Relaxed surfaces of NbC (Fm-3m)

Miller indices refer to the conventional cell with roughly a = 4.5 Å. A slab's termination, or an adsorbate's site, needn't be the most stable one. Unless it was free, the lattice is the bulk crystal's, which may come from another functional.

A (100) slab (6 C and 6 Nb atoms), relaxed in r2SCAN+rVV10:
12
Lattice="3.1641 0 0 0 3.1641 0 0 0 25.9667" pbc="T T F"
C 1.582 1.582 7.351
Nb 0 0 7.53
C 0 0 9.599
Nb 1.582 1.582 9.668
Nb 0 0 11.836
C 1.582 1.582 11.891
C 0 0 14.076
Nb 1.582 1.582 14.131
Nb 0 0 16.299
C 1.582 1.582 16.368
Nb 1.582 1.582 18.437
C 0 0 18.616
